Relaxed surfaces of C9Zr12Sb6Au4 (P-31m)

Miller indices refer to the conventional cell with roughly a = 5.8 Å, c = 19.4 Å. A slab's termination, or an adsorbate's site, needn't be the most stable one. Unless it was free, the lattice is the bulk crystal's, which may come from another functional.

A (0001) slab with F added as an adsorbate (4 Au, 9 C, 1 F, 6 Sb and 12 Zr atoms), relaxed in r2SCAN with the first 25 atoms held:
32
Lattice="5.7639 0 0 -2.882 4.9917 0 0 0 31.1719" pbc="T T F"
Au 0 0 6.363
Au 2.878 0 6.414
Au -1.439 2.492 6.414
Au 1.443 2.499 6.414
Sb 1.941 0 9.594
Sb -0.971 1.681 9.594
Sb 1.911 3.311 9.594
Zr 0 0 12.033
Zr 2.882 1.664 12.036
Zr 0 3.328 12.036
C 3.844 0 13.222
C 0.96 1.663 13.222
C -1.922 3.329 13.222
Zr 1.921 0 14.68
Zr -0.961 1.664 14.68
Zr 1.921 3.328 14.68
C 0 0 16.001
C 2.882 1.664 16.001
C 0 3.328 16.001
Zr 3.843 0 17.323
Zr 0.961 1.664 17.323
Zr -1.921 3.328 17.323
C 1.92 0 18.781
C -0.96 1.663 18.781
C 1.922 3.329 18.781
Zr 2.882 1.664 19.942
Zr 0 3.328 19.942
Zr 0 0 20.02
F 2.882 4.991 22.129
Sb 3.286 0.001 22.463
Sb 1.237 2.143 22.461
Sb -1.642 2.846 22.463

A (0001) slab with F added as an adsorbate (4 Au, 9 C, 1 F, 6 Sb and 12 Zr atoms), relaxed in r2SCAN with the first 25 atoms held:
32
Lattice="5.7639 0 0 -2.882 4.9917 0 0 0 31.1719" pbc="T T F"
Au 0 0 6.363
Au 2.878 0 6.414
Au -1.439 2.492 6.414
Au 1.443 2.499 6.414
Sb 1.941 0 9.594
Sb -0.971 1.681 9.594
Sb 1.911 3.311 9.594
Zr 0 0 12.033
Zr 2.882 1.664 12.036
Zr 0 3.328 12.036
C 3.844 0 13.222
C 0.96 1.663 13.222
C -1.922 3.329 13.222
Zr 1.921 0 14.68
Zr -0.961 1.664 14.68
Zr 1.921 3.328 14.68
C 0 0 16.001
C 2.882 1.664 16.001
C 0 3.328 16.001
Zr 3.843 0 17.323
Zr 0.961 1.664 17.323
Zr -1.921 3.328 17.323
C 1.92 0 18.781
C -0.96 1.663 18.781
C 1.922 3.329 18.781
Zr 0 0.001 19.997
Zr 2.905 1.655 19.96
Zr -0.02 3.343 19.96
Sb 1.04 1.801 22.221
Sb 3.719 3.32 22.462
Sb 1.015 4.881 22.462
F 0.817 1.414 24.115

A (0001) slab (4 Au, 9 C, 6 Sb and 12 Zr atoms), relaxed in r2SCAN with the first 25 atoms held:
31
Lattice="5.7639 0 0 -2.882 4.9917 0 0 0 31.1719" pbc="T T F"
Au 0 0 6.363
Au 2.878 0 6.414
Au -1.439 2.492 6.414
Au 1.443 2.499 6.414
Sb 1.941 0 9.594
Sb -0.971 1.681 9.594
Sb 1.911 3.311 9.594
Zr 0 0 12.033
Zr 2.882 1.664 12.036
Zr 0 3.328 12.036
C 3.844 0 13.222
C 0.96 1.663 13.222
C -1.922 3.329 13.222
Zr 1.921 0 14.68
Zr -0.961 1.664 14.68
Zr 1.921 3.328 14.68
C 0 0 16.001
C 2.882 1.664 16.001
C 0 3.328 16.001
Zr 3.843 0 17.323
Zr 0.961 1.664 17.323
Zr -1.921 3.328 17.323
C 1.92 0 18.781
C -0.96 1.663 18.781
C 1.922 3.329 18.781
Zr 0 0 19.971
Zr 2.882 1.664 19.97
Zr 0 3.328 19.97
Sb 3.84 0 22.401
Sb 0.961 1.665 22.401
Sb -1.92 3.326 22.401
